Relaxed structures: P3221 SiO2(10-10) on R-3m RbYS2(10-14)

4 cells of SiO2(10-10) on 3 of RbYS2(10-14), with [1-210] along [3-2-1-1]; the film is strained by +2.9% and +0.5% in the plane and −0.8% along its normal. The learned potential PET-MAD placed the film on the substrate, for up to three pairs of terminations. DFT then relaxed up to 6 Å on each side of the interface, with the rest of the substrate held and the rest of the film rigid, and the same atoms of each slab alone.

The interface (120 O, 21 Rb, 42 S, 60 Si and 21 Y atoms), relaxed in r2SCAN+rVV10:
264
Lattice="4.0475 8.9362 0 -8.095 8.9362 0 0 0 56" pbc="T T F"
Rb -4.042 6.787 7.163
Rb 0.006 6.787 7.163
S -6.069 9.468 7.204
S -2.022 9.468 7.204
S 2.026 9.468 7.204
Rb -4.042 15.723 7.163
Y 0 2.256 7.639
S -2.022 4.167 7.628
Y -4.048 11.192 7.639
Y 0 11.192 7.639
S -6.07 13.103 7.628
S -2.022 13.103 7.628
S 0 2.355 10.278
S -4.047 11.291 10.278
S 0 11.291 10.278
Y -2.024 4.265 10.387
Rb -6.069 8.656 10.379
Rb -2.022 8.656 10.379
Rb 2.026 8.656 10.379
Y -6.072 13.201 10.387
Y -2.024 13.201 10.387
S -4.048 6.103 10.6
S 0 6.103 10.6
S -4.048 15.039 10.6
S -2.024 4.202 13.168
S -6.071 13.138 13.168
S -2.024 13.138 13.168
Rb 0 1.603 13.391
Y -4.047 6.071 13.391
Y 0 6.071 13.391
Rb -4.047 10.54 13.391
Rb 0 10.54 13.391
Y -4.048 15.008 13.391
S -6.071 7.941 13.615
S -2.024 7.941 13.615
S 2.024 7.941 13.615
S -4.048 6.035 16.155
S 0 6.035 16.155
S -4.047 14.971 16.155
Rb -2.024 3.437 16.379
Y -6.071 7.905 16.379
Y -2.024 7.905 16.379
Y 2.024 7.905 16.379
Rb -6.071 12.373 16.379
Rb -2.024 12.373 16.379
S 0 0.838 16.603
S -4.047 9.774 16.603
S 0 9.774 16.603
S -6.071 7.868 19.143
S -2.024 7.868 19.143
S 2.024 7.868 19.143
Y 0 0.802 19.367
Rb -4.048 5.27 19.367
Rb 0 5.27 19.367
Y -4.047 9.738 19.367
Y 0 9.738 19.367
Rb -4.047 14.206 19.367
S -2.024 2.671 19.59
S -6.071 11.607 19.59
S -2.024 11.607 19.59
S -0.004 0.72 22.14
S -4.109 9.703 22.089
S 0.038 9.658 22.107
Y -1.974 2.583 22.323
Rb 2.027 7.074 22.336
Y -2.068 11.493 22.327
Rb -6.02 7.146 22.414
Rb -2.089 7.119 22.385
Y -6.101 11.59 22.391
S -0.04 13.376 22.519
S -0.022 4.52 22.691
S -4.036 13.443 22.882
S -1.961 11.172 24.935
S -6.301 11.399 25.053
S -2.013 2.379 25.166
Y 0.137 13.081 25.152
Rb -0.035 8.683 25.34
S -2.19 6.154 25.435
Y -0.167 4.346 25.647
Y -4.069 12.653 25.637
Rb -3.998 17.715 25.607
S 2.27 5.943 26.659
Rb -4.021 8.739 26.702
S -1.37 13.322 27.328
O -6.378 7.659 27.394
O -4.322 11.577 27.43
O -0.509 4.627 27.76
O -0.27 9.476 28.084
O 2.605 9.891 28.329
O -6.645 10.732 28.401
Si -5.24 11.572 28.711
Si -5.421 14.617 28.746
O -2.925 5.303 28.782
Si 1.079 10.148 28.806
Si -2.821 16.233 28.83
Si -1.31 5.405 28.874
Si -0.049 13.121 28.876
O -0.965 7.041 28.98
O -3.879 14.984 28.982
Si 0.11 1.157 29.067
O 0.755 11.667 29.111
O -5.675 13.076 29.191
Si -0.948 8.581 29.308
O -7.655 8.6 29.504
O 1.842 6.67 29.812
O -4.328 10.881 29.917
O -5.758 6.917 29.978
O -2.352 9.066 29.953
O 0.674 9.022 30.149
O -0.293 2.182 30.214
O -0.906 13.29 30.242
O -0.923 4.838 30.356
Si 1.629 7.778 30.948
Si -3.32 10.115 30.914
Si -1.281 14.675 30.979
Si -0.337 3.532 31.066
O 1.124 3.901 31.622
O -3.941 6.27 31.618
O 2.949 8.386 31.636
O -2.037 10.836 31.608
O 0.57 7.377 32.09
O -4.335 9.678 32.144
O -2.388 14.285 32.107
O -1.321 3.041 32.236
O -1.944 7.496 32.749
O -6.997 9.67 32.696
O 0.101 11.909 32.716
O -4.976 14.174 32.728
Si 3.909 8.64 32.948
Si -3.138 6.428 32.98
Si -1.14 10.907 32.953
Si -6.178 13.121 32.976
Si -2.484 3.436 33.237
Si -0.461 7.904 33.237
Si -5.52 10.138 33.237
Si -3.496 14.606 33.237
O -2.491 5.032 33.469
O -0.468 9.501 33.469
O -5.527 11.735 33.469
O -3.503 16.203 33.469
O 0.852 4.734 34.057
O -4.207 6.968 34.057
O 2.876 9.202 34.057
O -2.183 11.437 34.057
O -2.115 2.699 34.625
O -0.091 7.167 34.625
O -5.15 9.402 34.625
O -3.127 13.87 34.625
Si 0.635 5.843 35.207
Si -4.425 8.077 35.207
Si 2.658 10.311 35.207
Si -2.401 12.545 35.207
O 0.08 1.745 35.78
O 2.104 6.213 35.78
O -2.956 8.447 35.78
O -0.932 12.915 35.78
O -0.337 5.246 36.35
O -5.396 7.48 36.35
O 1.687 9.714 36.35
O -3.372 11.948 36.35
O -2.95 5.238 36.916
O -0.926 9.706 36.916
O -5.986 11.94 36.916
O -3.962 16.408 36.916
Si -2.133 8.658 37.153
Si -7.192 10.892 37.153
Si -0.109 13.126 37.153
Si -5.169 15.36 37.153
Si -1.472 5.67 37.426
Si -6.532 7.904 37.426
Si 0.551 10.138 37.426
Si -4.508 12.372 37.426
O -1.48 7.266 37.658
O -6.539 9.501 37.658
O 0.544 11.735 37.658
O -4.515 13.969 37.658
O -0.16 2.5 38.246
O 1.864 6.968 38.246
O -3.195 9.202 38.246
O -1.171 13.671 38.246
O -1.103 4.933 38.813
O -6.162 7.167 38.813
O 0.921 9.402 38.813
O -4.139 11.636 38.813
Si -0.377 3.609 39.396
Si 1.647 8.077 39.396
Si -3.413 10.311 39.396
Si -1.389 14.78 39.396
O 1.092 3.979 39.969
O -3.968 6.213 39.969
O 3.115 8.447 39.969
O -1.944 10.681 39.969
O -1.348 3.012 40.539
O 0.675 7.48 40.539
O -4.384 9.714 40.539
O -2.36 14.182 40.539
O -1.938 7.472 41.105
O -6.998 9.706 41.105
O 0.086 11.94 41.105
O -4.974 14.174 41.105
Si -3.145 6.424 41.342
Si -1.121 10.892 41.342
Si -6.181 13.126 41.342
Si -4.157 17.594 41.342
Si -2.484 3.436 41.615
Si -0.461 7.904 41.615
Si -5.52 10.138 41.615
Si -3.496 14.606 41.615
O -2.491 5.032 41.847
O -0.468 9.501 41.847
O -5.527 11.735 41.847
O -3.503 16.203 41.847
O 0.852 4.734 42.435
O -4.207 6.968 42.435
O 2.876 9.202 42.435
O -2.183 11.437 42.435
O -2.121 2.694 43.003
O -0.098 7.162 43.003
O -5.157 9.396 43.003
O -3.133 13.864 43.003
Si 0.641 5.847 43.581
Si -4.418 8.081 43.581
Si 2.665 10.315 43.581
Si -2.394 12.549 43.581
O 0.073 1.763 44.171
O 2.096 6.231 44.171
O -2.963 8.465 44.171
O -0.939 12.933 44.171
O -0.293 5.241 44.75
O -5.353 7.475 44.75
O 1.73 9.709 44.75
O -3.329 11.943 44.75
O -2.904 5.18 45.215
O -0.88 9.648 45.215
O -5.939 11.882 45.215
O -3.916 16.35 45.215
Si -2.102 8.642 45.521
Si -7.161 10.876 45.521
Si -0.078 13.11 45.521
Si -5.137 15.344 45.521
Si -1.469 5.641 45.791
Si -6.528 7.875 45.791
Si 0.555 10.109 45.791
Si -4.505 12.344 45.791
O -1.515 7.231 46.031
O -6.574 9.465 46.031
O 0.509 11.699 46.031
O -4.55 13.934 46.031
O -0.031 2.59 46.657
O 1.993 7.058 46.657
O -3.066 9.292 46.657
O -1.042 13.761 46.657
O -1.134 4.879 47.179
O -6.194 7.113 47.179
O 0.889 9.347 47.179
O -4.17 11.581 47.179
Si 0.001 3.849 47.666
Si -5.059 6.084 47.666
Si 2.025 8.318 47.666
Si -3.035 10.552 47.666
O 0.969 4.077 48.798
O -4.09 6.311 48.798
O 2.993 8.545 48.798
O -2.066 10.779 48.798

The strained slab of P3221 SiO2(10-10) alone (120 O and 60 Si atoms), relaxed in r2SCAN+rVV10:
180
Lattice="4.0475 8.9362 0 -8.095 8.9362 0 0 0 34.56" pbc="T T F"
O -6.297 7.135 6.545
O -4.272 11.604 6.544
O -2.224 4.955 7.398
O -0.201 9.422 7.398
O 0.694 5.216 7.46
O 2.717 9.686 7.461
O -6.59 10.513 7.568
O -4.566 14.98 7.569
Si -5.122 11.346 7.777
Si -3.099 15.814 7.779
Si -0.771 5.436 8.033
Si 1.252 9.904 8.033
Si 0.241 0.84 8.185
Si 2.264 5.308 8.185
O -0.919 6.973 8.476
O 1.105 11.441 8.477
Si -2.914 4.091 8.61
Si -0.892 8.559 8.609
O -5.631 12.73 8.628
O -3.608 17.199 8.628
O -4.307 10.61 9.081
O -2.284 15.078 9.082
O -2.248 8.952 9.336
O -0.223 13.421 9.336
O -0.183 1.845 9.442
O -1.204 4.38 9.388
O 1.842 6.312 9.442
O 0.819 8.845 9.387
Si -3.322 10.015 10.148
Si -1.298 14.482 10.148
Si -0.344 3.169 10.277
Si 1.68 7.636 10.277
O -4.091 6.359 10.836
O -2.068 10.828 10.837
O 0.968 3.847 10.876
O 2.992 8.315 10.875
O -1.432 2.843 11.399
O 0.592 7.311 11.398
O -4.325 9.602 11.416
O -2.303 14.069 11.416
O -7.024 9.602 11.941
O -5 14.07 11.941
O -1.955 7.367 11.952
O 0.069 11.835 11.952
Si -3.197 6.354 12.179
Si -1.173 10.822 12.179
Si -6.214 13.026 12.193
Si -4.19 17.494 12.193
Si -2.509 3.344 12.466
Si -0.485 7.812 12.466
Si -5.544 10.046 12.466
Si -3.521 14.514 12.466
O -2.516 4.94 12.698
O -0.492 9.408 12.698
O -5.552 11.642 12.698
O -3.528 16.111 12.698
O 0.828 4.642 13.286
O -4.232 6.876 13.286
O 2.852 9.11 13.286
O -2.208 11.344 13.286
O -2.139 2.607 13.853
O -0.116 7.075 13.853
O -5.175 9.309 13.853
O -3.151 13.777 13.853
Si 0.61 5.751 14.436
Si -4.449 7.985 14.436
Si 2.634 10.219 14.436
Si -2.425 12.453 14.436
O 0.055 1.653 15.009
O 2.079 6.121 15.009
O -2.98 8.355 15.009
O -0.956 12.823 15.009
O -0.361 5.154 15.579
O -5.42 7.388 15.579
O 1.663 9.622 15.579
O -3.397 11.856 15.579
O -2.975 5.146 16.145
O -0.951 9.614 16.145
O -6.01 11.848 16.145
O -3.986 16.316 16.145
Si -2.158 8.566 16.382
Si -7.217 10.8 16.382
Si -0.134 13.034 16.382
Si -5.193 15.268 16.382
Si -1.497 5.578 16.654
Si -6.556 7.812 16.654
Si 0.527 10.046 16.654
Si -4.532 12.28 16.654
O -1.504 7.174 16.887
O -6.563 9.408 16.887
O 0.52 11.642 16.887
O -4.54 13.877 16.887
O -0.184 2.408 17.475
O 1.84 6.876 17.475
O -3.22 9.11 17.475
O -1.196 13.578 17.475
O -1.128 4.841 18.042
O -6.187 7.075 18.042
O 0.896 9.309 18.042
O -4.163 11.544 18.042
Si -0.402 3.517 18.625
Si 1.622 7.985 18.625
Si -3.437 10.219 18.625
Si -1.414 14.687 18.625
O 1.067 3.887 19.198
O -3.992 6.121 19.198
O 3.091 8.355 19.198
O -1.968 10.589 19.198
O -1.373 2.92 19.768
O 0.651 7.388 19.768
O -4.408 9.622 19.768
O -2.385 14.09 19.768
O -1.963 7.38 20.334
O -7.022 9.614 20.334
O 0.061 11.848 20.334
O -4.998 14.082 20.334
Si -3.17 6.332 20.571
Si -1.146 10.8 20.571
Si -6.205 13.034 20.571
Si -4.181 17.502 20.571
Si -2.509 3.344 20.843
Si -0.485 7.812 20.843
Si -5.544 10.046 20.843
Si -3.521 14.514 20.843
O -2.516 4.94 21.076
O -0.492 9.408 21.076
O -5.552 11.642 21.076
O -3.528 16.111 21.076
O 0.828 4.642 21.664
O -4.232 6.876 21.664
O 2.852 9.11 21.664
O -2.208 11.344 21.664
O -2.146 2.602 22.231
O -0.122 7.07 22.231
O -5.181 9.304 22.231
O -3.158 13.772 22.231
Si 0.617 5.755 22.81
Si -4.442 7.989 22.81
Si 2.641 10.223 22.81
Si -2.419 12.457 22.81
O 0.048 1.671 23.4
O 2.072 6.139 23.4
O -2.988 8.373 23.4
O -0.964 12.841 23.4
O -0.318 5.149 23.979
O -5.377 7.383 23.979
O 1.706 9.617 23.979
O -3.353 11.851 23.979
O -2.928 5.088 24.444
O -0.904 9.556 24.444
O -5.964 11.79 24.444
O -3.94 16.258 24.444
Si -2.126 8.55 24.75
Si -7.186 10.784 24.75
Si -0.103 13.018 24.75
Si -5.162 15.252 24.75
Si -1.493 5.549 25.019
Si -6.553 7.783 25.019
Si 0.53 10.017 25.019
Si -4.529 12.251 25.019
O -1.539 7.139 25.259
O -6.598 9.373 25.259
O 0.485 11.607 25.259
O -4.575 13.841 25.259
O -0.055 2.498 25.885
O 1.969 6.966 25.885
O -3.091 9.2 25.885
O -1.067 13.668 25.885
O -1.159 4.787 26.408
O -6.218 7.021 26.408
O 0.865 9.255 26.408
O -4.194 11.489 26.408
Si -0.024 3.757 26.895
Si -5.083 5.992 26.895
Si 2 8.226 26.895
Si -3.059 10.46 26.895
O 0.945 3.985 28.027
O -4.114 6.219 28.027
O 2.969 8.453 28.027
O -2.091 10.687 28.027

The interface (120 O, 21 Rb, 42 S, 60 Si and 21 Y atoms), relaxed in r2SCAN+rVV10:
264
Lattice="4.0475 8.9362 0 -8.095 8.9362 0 0 0 56" pbc="T T F"
Rb -4.042 6.787 7.584
Rb 0.006 6.787 7.584
S -6.069 9.468 7.625
S -2.022 9.468 7.625
S 2.026 9.468 7.625
Rb -4.042 15.723 7.584
S -2.022 4.167 8.049
S -6.07 13.103 8.049
S -2.022 13.103 8.049
Y 0 2.256 8.06
Y -4.048 11.192 8.06
Y 0 11.192 8.06
S 0 2.355 10.699
S -4.047 11.291 10.699
S 0 11.291 10.699
Y -2.024 4.265 10.808
Rb -6.069 8.656 10.8
Rb -2.022 8.656 10.8
Rb 2.026 8.656 10.8
Y -6.072 13.201 10.808
Y -2.024 13.201 10.808
S -4.048 6.103 11.021
S 0 6.103 11.021
S -4.048 15.039 11.021
S -2.024 4.202 13.589
S -6.071 13.138 13.589
S -2.024 13.138 13.589
Rb 0 1.603 13.812
Y -4.047 6.071 13.812
Y 0 6.071 13.812
Rb -4.047 10.54 13.812
Rb 0 10.54 13.812
Y -4.048 15.008 13.812
S -6.071 7.941 14.036
S -2.024 7.941 14.036
S 2.024 7.941 14.036
S -4.048 6.035 16.576
S 0 6.035 16.576
S -4.047 14.971 16.576
Rb -2.024 3.437 16.8
Y -6.071 7.905 16.8
Y -2.024 7.905 16.8
Y 2.024 7.905 16.8
Rb -6.071 12.373 16.8
Rb -2.024 12.373 16.8
S 0 0.838 17.024
S -4.047 9.774 17.024
S 0 9.774 17.024
S -6.071 7.868 19.564
S -2.024 7.868 19.564
S 2.024 7.868 19.564
Y 0 0.802 19.788
Rb -4.048 5.27 19.788
Rb 0 5.27 19.788
Y -4.047 9.738 19.788
Y 0 9.738 19.788
Rb -4.047 14.206 19.788
S -2.024 2.671 20.011
S -6.071 11.607 20.011
S -2.024 11.607 20.011
S -4.03 9.683 22.534
S 0.042 9.667 22.524
S -0.033 0.725 22.562
Rb 2.046 7.023 22.717
Y -2.024 11.471 22.736
Y -1.96 2.635 22.808
Y -6.096 11.567 22.807
Rb -2.038 7.132 22.867
Rb -6.043 7.152 22.909
S -4.038 4.509 22.954
S -4.01 13.394 23.022
S -0.007 4.487 23.249
S -5.999 11.3 25.421
S -1.809 11.327 25.533
S -2.216 2.506 25.586
Rb 0.156 8.61 25.612
Y -0.071 13.38 25.561
Y -3.872 13.049 25.761
Rb -4.1 17.653 25.861
S -2.027 15.054 26.098
S -2.033 6.294 26.376
Y -0.035 3.752 26.528
S 2.18 5.791 26.958
Rb -4.033 9.238 26.957
O 0.16 1.847 27.683
O -4.176 12.362 27.842
O 0.428 9.126 28.153
Si -1.902 5.801 28.423
O -1.09 4.427 28.477
Si -5.148 13.45 28.458
Si -0.045 10.443 28.737
O -3.458 5.827 29.014
Si 0.295 1.167 29.057
O 1.559 3.864 29.115
O -1.562 10.81 29.082
O 3.359 8.839 29.263
O -1.146 6.904 29.416
O 0.968 11.444 29.495
O -6.322 9.693 29.584
O -4.345 14.147 29.724
O -3.701 9.602 30.051
O -1.652 13.956 30.13
O -0.397 2.411 30.242
O 1.414 7.197 30.241
Si -4.429 6.005 30.286
Si 0.685 3.795 30.439
Si -2.487 10.609 30.413
O -5.064 7.494 30.504
Si -0.091 6.71 30.611
Si 2.549 8.281 30.551
Si -5.161 9.098 30.564
Si -3.14 13.586 30.645
Si 1.997 11.172 30.717
O -3.151 11.984 30.886
O -0.011 5.12 31.011
O 1.876 9.639 31.196
O -1.472 10.001 31.533
O -3.549 5.622 31.609
O -6.43 12.153 31.582
O -4.429 16.654 31.567
O -2.375 3.241 31.9
O -0.544 7.538 31.93
O -5.497 9.677 32.043
O -3.415 14.224 32.107
Si -3.213 4.436 32.64
Si -1.19 8.84 32.638
Si -6.21 11 32.676
Si -4.203 15.504 32.675
O 0.412 1.683 33.235
O 2.425 6.177 33.236
O -2.635 8.437 33.241
O -0.572 12.837 33.239
O -2.213 4.918 33.807
O -0.189 9.386 33.807
O -5.248 11.62 33.807
O -3.225 16.088 33.807
O 0.401 4.925 34.372
O -4.659 7.16 34.372
O 2.425 9.393 34.372
O -2.635 11.628 34.372
Si -0.416 1.505 34.61
Si 1.608 5.973 34.61
Si -3.452 8.207 34.61
Si -1.428 12.676 34.61
Si -1.077 4.494 34.882
Si 0.947 8.962 34.882
Si -4.113 11.196 34.882
Si -2.089 15.664 34.882
O -1.07 2.897 35.115
O 0.954 7.365 35.115
O -4.105 9.599 35.115
O -2.082 14.067 35.115
O -2.39 7.663 35.702
O -7.449 9.897 35.702
O -0.366 12.131 35.702
O -5.425 14.365 35.702
O -1.446 5.23 36.27
O -6.506 7.464 36.27
O 0.577 9.698 36.27
O -4.482 11.932 36.27
Si -2.172 6.554 36.853
Si -7.231 8.788 36.853
Si -0.148 11.022 36.853
Si -5.208 13.256 36.853
O 1.418 3.95 37.426
O -3.641 6.184 37.426
O 3.442 8.418 37.426
O -1.617 10.652 37.426
O -1.201 7.152 37.996
O -6.26 9.386 37.996
O 0.823 11.62 37.996
O -4.237 13.854 37.996
O -0.611 2.691 38.561
O 1.413 7.16 38.561
O -3.647 9.394 38.561
O -1.623 13.862 38.561
Si 0.596 3.739 38.799
Si -4.464 5.973 38.799
Si 2.619 8.207 38.799
Si -2.44 10.441 38.799
Si -0.065 6.728 39.071
Si -5.125 8.962 39.071
Si 1.959 11.196 39.071
Si -3.101 13.43 39.071
O -0.058 5.131 39.303
O -5.117 7.365 39.303
O 1.966 9.599 39.303
O -3.093 11.833 39.303
O -3.402 5.429 39.891
O -1.378 9.897 39.891
O -6.437 12.131 39.891
O -4.413 16.599 39.891
O -2.458 2.996 40.459
O -0.434 7.464 40.459
O -5.494 9.698 40.459
O -3.47 14.166 40.459
Si -3.184 4.32 41.042
Si -1.16 8.788 41.042
Si -6.22 11.022 41.042
Si -4.196 15.491 41.042
O 0.407 1.716 41.615
O 2.43 6.184 41.615
O -2.629 8.418 41.615
O -0.605 12.887 41.615
O -2.213 4.918 42.185
O -0.189 9.386 42.185
O -5.248 11.62 42.185
O -3.225 16.088 42.185
O 0.401 4.925 42.75
O -4.659 7.16 42.75
O 2.425 9.393 42.75
O -2.635 11.628 42.75
Si -0.416 1.505 42.988
Si 1.608 5.973 42.988
Si -3.452 8.207 42.988
Si -1.428 12.676 42.988
Si -1.082 4.494 43.26
Si 0.941 8.962 43.26
Si -4.118 11.197 43.26
Si -2.094 15.665 43.26
O -1.064 2.897 43.507
O 0.959 7.365 43.507
O -4.1 9.599 43.507
O -2.076 14.067 43.507
O -2.372 7.673 44.077
O -7.431 9.907 44.077
O -0.348 12.141 44.077
O -5.408 14.375 44.077
O -1.507 5.222 44.635
O -6.567 7.456 44.635
O 0.516 9.69 44.635
O -4.543 11.924 44.635
Si -2.2 6.553 45.231
Si -7.259 8.787 45.231
Si -0.176 11.021 45.231
Si -5.235 13.255 45.231
O 1.415 4.137 45.89
O -3.644 6.371 45.89
O 3.439 8.605 45.89
O -1.621 10.84 45.89
O -1.125 7.093 46.348
O -6.184 9.327 46.348
O 0.899 11.561 46.348
O -4.16 13.795 46.348
O -0.737 3.404 47.066
O 1.286 7.872 47.066
O -3.773 10.106 47.066
O -1.749 14.574 47.066
Si -1.854 2.336 47.188
Si 0.17 6.804 47.188
Si -4.89 9.038 47.188
Si -2.866 13.506 47.188
Si 0.84 3.862 47.431
Si -4.219 6.096 47.431
Si 2.864 8.33 47.431
Si -2.195 10.564 47.431
O 0.46 5.454 47.918
O -4.599 7.688 47.918
O 2.484 9.922 47.918
O -2.575 12.156 47.918
O -3.366 5.181 48.308
O -1.343 9.649 48.308
O -6.402 11.883 48.308
O -4.378 16.352 48.308

The strained slab of P3221 SiO2(10-10) alone (120 O and 60 Si atoms), relaxed in r2SCAN+rVV10:
180
Lattice="4.0475 8.9362 0 -8.095 8.9362 0 0 0 34.56" pbc="T T F"
O -4.433 11.514 7.462
O 0.612 9.182 7.575
O -1.406 4.666 7.654
O -2.424 15.828 7.665
Si -2.026 5.863 8.337
Si -7.084 8.1 8.337
Si 0 10.356 8.306
Si -5.061 12.628 8.268
O 1.47 3.93 8.544
O -3.59 6.161 8.547
O -1.562 10.639 8.549
O 3.497 8.406 8.551
O -6.225 9.203 9.145
O -1.174 6.965 9.154
O 0.851 11.435 9.154
O -4.223 13.681 9.163
O -0.557 2.618 9.729
O 1.461 7.094 9.716
O -3.599 9.334 9.708
O -1.578 13.79 9.729
Si 0.631 3.684 9.909
Si -4.437 5.917 9.91
Si 2.65 8.154 9.912
Si -2.405 10.39 9.911
Si 0.008 6.643 10.232
Si -5.049 8.88 10.23
Si 2.031 11.113 10.232
Si -3.039 13.349 10.23
O 0.025 5.054 10.511
O -5.034 7.29 10.511
O 2.04 9.521 10.51
O -3.028 11.756 10.499
O -3.327 5.332 10.958
O -1.306 9.805 10.963
O -6.361 12.038 10.961
O -4.337 16.503 10.958
O -2.417 2.925 11.604
O -0.391 7.396 11.602
O -5.45 9.63 11.6
O -3.43 14.094 11.608
Si -3.143 4.261 12.154
Si -1.119 8.729 12.155
Si -6.178 10.964 12.153
Si -4.155 15.431 12.155
O 0.444 1.676 12.727
O 2.465 6.149 12.727
O -2.593 8.379 12.727
O -0.569 12.849 12.727
O -2.179 4.874 13.297
O -0.155 9.342 13.297
O -5.214 11.576 13.297
O -3.191 16.044 13.297
O 0.435 4.881 13.863
O -4.625 7.115 13.863
O 2.458 9.349 13.863
O -2.601 11.584 13.863
Si -0.382 1.461 14.1
Si 1.642 5.929 14.1
Si -3.418 8.163 14.1
Si -1.394 12.632 14.1
Si -1.043 4.45 14.372
Si 0.981 8.918 14.372
Si -4.079 11.152 14.372
Si -2.055 15.62 14.372
O -1.036 2.853 14.605
O 0.988 7.321 14.605
O -4.071 9.555 14.605
O -2.048 14.023 14.605
O -2.356 7.619 15.193
O -7.415 9.853 15.193
O -0.332 12.087 15.193
O -5.391 14.321 15.193
O -1.412 5.186 15.76
O -6.472 7.42 15.76
O 0.612 9.654 15.76
O -4.448 11.888 15.76
Si -2.138 6.51 16.343
Si -7.197 8.744 16.343
Si -0.114 10.978 16.343
Si -5.174 13.212 16.343
O 1.452 3.906 16.916
O -3.607 6.14 16.916
O 3.476 8.374 16.916
O -1.583 10.608 16.916
O -1.167 7.108 17.486
O -6.226 9.342 17.486
O 0.857 11.576 17.486
O -4.203 13.81 17.486
O -0.577 2.647 18.052
O 1.447 7.115 18.052
O -3.613 9.349 18.052
O -1.589 13.818 18.052
Si 0.63 3.695 18.289
Si -4.43 5.929 18.289
Si 2.653 8.163 18.289
Si -2.406 10.397 18.289
Si -0.031 6.684 18.561
Si -5.09 8.918 18.561
Si 1.993 11.152 18.561
Si -3.067 13.386 18.561
O -0.024 5.087 18.794
O -5.083 7.321 18.794
O 2 9.555 18.794
O -3.059 11.789 18.794
O -3.368 5.385 19.382
O -1.344 9.853 19.382
O -6.403 12.087 19.382
O -4.38 16.555 19.382
O -2.424 2.952 19.949
O -0.4 7.42 19.949
O -5.46 9.654 19.949
O -3.436 14.122 19.949
Si -3.15 4.276 20.532
Si -1.126 8.744 20.532
Si -6.186 10.978 20.532
Si -4.162 15.446 20.532
O 0.441 1.672 21.105
O 2.464 6.14 21.105
O -2.595 8.374 21.105
O -0.571 12.842 21.105
O -2.179 4.874 21.675
O -0.155 9.342 21.675
O -5.214 11.576 21.675
O -3.191 16.044 21.675
O 0.435 4.881 22.241
O -4.625 7.115 22.241
O 2.458 9.349 22.241
O -2.601 11.584 22.241
Si -0.382 1.461 22.478
Si 1.642 5.929 22.478
Si -3.418 8.163 22.478
Si -1.394 12.632 22.478
Si -1.048 4.45 22.75
Si 0.975 8.918 22.75
Si -4.084 11.152 22.75
Si -2.06 15.621 22.75
O -1.03 2.853 22.997
O 0.993 7.321 22.997
O -4.066 9.555 22.997
O -2.042 14.023 22.997
O -2.338 7.628 23.567
O -7.397 9.863 23.567
O -0.314 12.097 23.567
O -5.374 14.331 23.567
O -1.473 5.178 24.126
O -6.533 7.412 24.126
O 0.55 9.646 24.126
O -4.509 11.88 24.126
Si -2.166 6.509 24.721
Si -7.225 8.743 24.721
Si -0.142 10.977 24.721
Si -5.201 13.211 24.721
O 1.449 4.093 25.38
O -3.61 6.327 25.38
O 3.473 8.561 25.38
O -1.587 10.795 25.38
O -1.09 7.049 25.838
O -6.15 9.283 25.838
O 0.933 11.517 25.838
O -4.126 13.751 25.838
O -0.703 3.36 26.557
O 1.32 7.828 26.557
O -3.739 10.062 26.557
O -1.715 14.53 26.557
Si -1.82 2.292 26.678
Si 0.204 6.76 26.678
Si -4.856 8.994 26.678
Si -2.832 13.462 26.678
Si 0.874 3.818 26.922
Si -4.185 6.052 26.922
Si 2.898 8.286 26.922
Si -2.161 10.52 26.922
O 0.494 5.409 27.408
O -4.565 7.643 27.408
O 2.518 9.877 27.408
O -2.541 12.111 27.408
O -3.332 5.137 27.798
O -1.309 9.605 27.798
O -6.368 11.839 27.798
O -4.344 16.307 27.798
